Relaxed structures from a DFT study of these cases:
- Ti in place of one Al atom in the top plane of the Al-terminated Al3Ta(110) surface
- Ti in place of one Al atom 1.1 Å below the Al-terminated Al3Ta(110) surface
- Ti in place of one Al atom 4.0 Å below the Al-terminated Al3Ta(110) surface
- Ti in place of one Al atom 5.3 Å below the Al-terminated Al3Ta(110) surface

They can include metastable forms, forms that only their symmetry keeps from distorting, and reference structures, such as a clean host or a free molecule. Many lattices were held, and may come from another functional. Learned potentials proposed many of the starting structures, and made any amorphous part.

A slab (41 Al, 12 Ta and 1 Ti atoms), relaxed in rev-vdW-DF2 with the first 18 atoms held:
54
Lattice="8.5481 0 0 -4.2741 8.1571 0 0 0 24.4" pbc="T T F"
Al 2.137 1.359 5.5
Al 6.411 1.359 5.5
Al -2.137 4.079 5.5
Al 2.137 4.079 5.5
Al -2.137 6.798 5.5
Al 2.137 6.798 5.5
Ta 0 0 6.859
Al 4.274 0 6.859
Al 0 2.719 6.859
Ta 4.274 2.719 6.859
Ta 0 5.438 6.859
Al 4.274 5.438 6.859
Al 2.137 1.359 8.219
Al 6.411 1.359 8.219
Al -2.137 4.079 8.219
Al 2.137 4.079 8.219
Al -2.137 6.798 8.219
Al 2.137 6.798 8.219
Al 0.001 0 9.583
Ta 4.274 0 9.6
Ta -0.002 2.721 9.609
Al 4.278 2.72 9.591
Al -0.002 5.437 9.59
Ta 4.276 5.436 9.609
Al 2.133 1.362 10.939
Al 6.411 1.359 10.944
Al 2.137 4.078 10.945
Al -2.137 6.798 10.944
Al 2.141 6.795 10.939
Al -2.137 4.078 10.966
Ta 0 0 12.293
Al 4.274 0 12.302
Al -0.012 2.721 12.324
Ta 4.268 2.721 12.311
Ta 0.006 5.436 12.31
Al 4.287 5.436 12.324
Al 2.126 1.366 13.629
Al 2.137 4.079 13.645
Al 2.148 6.792 13.628
Al 6.407 1.349 13.653
Al -2.137 4.079 13.722
Al -2.133 6.809 13.653
Ta 4.274 0 14.994
Ta -0.027 2.742 15.037
Ta 4.301 5.415 15.037
Al 0 0 15.198
Al 4.325 2.701 15.219
Al -0.051 5.456 15.218
Al 2.15 1.353 16.261
Al 6.418 1.353 16.327
Al 2.137 4.078 16.296
Al -2.144 6.804 16.327
Al 2.125 6.803 16.261
Ti -2.136 4.078 16.472

A slab (41 Al, 12 Ta and 1 Ti atoms), relaxed in rev-vdW-DF2 with the first 18 atoms held:
54
Lattice="8.5481 0 0 -4.2741 8.1571 0 0 0 24.4" pbc="T T F"
Al 2.137 1.359 5.5
Al 6.411 1.359 5.5
Al -2.137 4.079 5.5
Al 2.137 4.079 5.5
Al -2.137 6.798 5.5
Al 2.137 6.798 5.5
Ta 0 0 6.859
Al 4.274 0 6.859
Al 0 2.719 6.859
Ta 4.274 2.719 6.859
Ta 0 5.438 6.859
Al 4.274 5.438 6.859
Al 2.137 1.359 8.219
Al 6.411 1.359 8.219
Al -2.137 4.079 8.219
Al 2.137 4.079 8.219
Al -2.137 6.798 8.219
Al 2.137 6.798 8.219
Al 0.001 0 9.574
Ta 4.274 0 9.611
Ta 0 2.724 9.61
Al 4.274 2.715 9.593
Al 0 5.442 9.593
Ta 4.274 5.433 9.61
Al 2.14 1.362 10.945
Al 6.408 1.362 10.945
Al -2.137 4.078 10.946
Al 2.137 4.079 10.945
Al -2.134 6.795 10.944
Al 2.134 6.795 10.944
Ta 0 0 12.251
Al 4.275 0 12.337
Al 0.001 2.739 12.316
Ta 4.274 2.704 12.326
Al 4.275 5.418 12.316
Ta 0 5.453 12.326
Al 2.117 1.373 13.66
Al 6.431 1.374 13.66
Al -2.137 4.079 13.656
Al 2.137 4.079 13.656
Al -2.157 6.784 13.66
Al 2.157 6.784 13.66
Ta 4.274 0 15.034
Ta 0 2.788 15.033
Ta 4.274 5.37 15.033
Ti 0 0 15.055
Al 4.274 2.687 15.309
Al 0 5.471 15.309
Al 2.061 1.352 16.314
Al 6.486 1.351 16.314
Al -2.137 4.079 16.294
Al 2.137 4.079 16.294
Al -2.213 6.806 16.314
Al 2.212 6.806 16.314

A slab (41 Al, 12 Ta and 1 Ti atoms), relaxed in rev-vdW-DF2 with the first 18 atoms held:
54
Lattice="8.5481 0 0 -4.2741 8.1571 0 0 0 24.4" pbc="T T F"
Al 2.137 1.359 5.5
Al 6.411 1.359 5.5
Al -2.137 4.079 5.5
Al 2.137 4.079 5.5
Al -2.137 6.798 5.5
Al 2.137 6.798 5.5
Ta 0 0 6.859
Al 4.274 0 6.859
Al 0 2.719 6.859
Ta 4.274 2.719 6.859
Ta 0 5.438 6.859
Al 4.274 5.438 6.859
Al 2.137 1.359 8.219
Al 6.411 1.359 8.219
Al -2.137 4.079 8.219
Al 2.137 4.079 8.219
Al -2.137 6.798 8.219
Al 2.137 6.798 8.219
Al 0.001 0.009 9.587
Ta 0 2.732 9.617
Al 4.275 2.71 9.587
Al 0.001 5.438 9.598
Ta 4.274 5.438 9.576
Ta 0 8.144 9.617
Al 2.137 1.36 10.946
Al 6.411 1.359 10.946
Al 2.171 4.073 10.954
Al 6.377 4.073 10.954
Al -2.171 6.803 10.954
Al 2.171 6.803 10.954
Ta 0 0.053 12.312
Al 0 2.735 12.327
Ta 4.274 2.666 12.312
Ta 0 5.438 12.322
Al 0 8.141 12.327
Ti 4.274 5.438 12.366
Al 2.137 1.359 13.656
Al 6.411 1.359 13.656
Al 2.178 4.071 13.682
Al 6.37 4.071 13.682
Al -2.178 6.805 13.682
Al 2.178 6.805 13.682
Ta 0 2.723 15.032
Ta 0 8.153 15.032
Ta 4.274 5.438 15.14
Al 0 5.438 15.214
Al 0 0.008 15.261
Al 4.274 2.711 15.261
Al 2.137 1.359 16.305
Al 6.411 1.359 16.305
Al -2.121 4.072 16.337
Al 2.12 4.072 16.337
Al -2.121 6.804 16.337
Al 2.121 6.804 16.337

A slab (41 Al, 12 Ta and 1 Ti atoms), relaxed in rev-vdW-DF2 with the first 18 atoms held:
54
Lattice="8.5481 0 0 -4.2741 8.1571 0 0 0 24.4" pbc="T T F"
Al 2.137 1.359 5.5
Al 6.411 1.359 5.5
Al -2.137 4.079 5.5
Al 2.137 4.079 5.5
Al -2.137 6.798 5.5
Al 2.137 6.798 5.5
Ta 0 0 6.859
Al 4.274 0 6.859
Al 0 2.719 6.859
Ta 4.274 2.719 6.859
Ta 0 5.438 6.859
Al 4.274 5.438 6.859
Al 2.137 1.359 8.219
Al 6.411 1.359 8.219
Al -2.137 4.079 8.219
Al 2.137 4.079 8.219
Al -2.137 6.798 8.219
Al 2.137 6.798 8.219
Al 0 0 9.596
Ta 4.274 0 9.61
Ta 0.024 2.724 9.627
Al 4.229 2.723 9.599
Al 0.046 5.435 9.599
Ta 4.25 5.434 9.627
Al -2.137 4.079 10.947
Al 2.137 1.339 10.955
Al 6.411 1.369 10.953
Ti 2.137 4.079 10.975
Al -2.136 6.789 10.953
Al 2.137 6.818 10.955
Ta 0 0.001 12.328
Al 4.275 0.001 12.329
Al 0.038 2.723 12.333
Ta 4.249 2.725 12.317
Ta 0.025 5.434 12.317
Al 4.237 5.436 12.333
Al -2.136 4.079 13.643
Al 2.121 1.356 13.666
Al 6.405 1.364 13.66
Al 2.137 4.079 13.701
Al -2.131 6.795 13.66
Al 2.154 6.803 13.666
Ta 4.274 0.001 15.041
Ta -0.014 2.715 15.052
Ta 4.289 5.444 15.052
Al 0 0.001 15.264
Al 4.262 2.722 15.27
Al 0.012 5.437 15.27
Al 2.134 1.364 16.309
Al 6.407 1.356 16.299
Al -2.137 4.08 16.288
Al 2.137 4.08 16.326
Al -2.133 6.803 16.299
Al 2.14 6.795 16.309
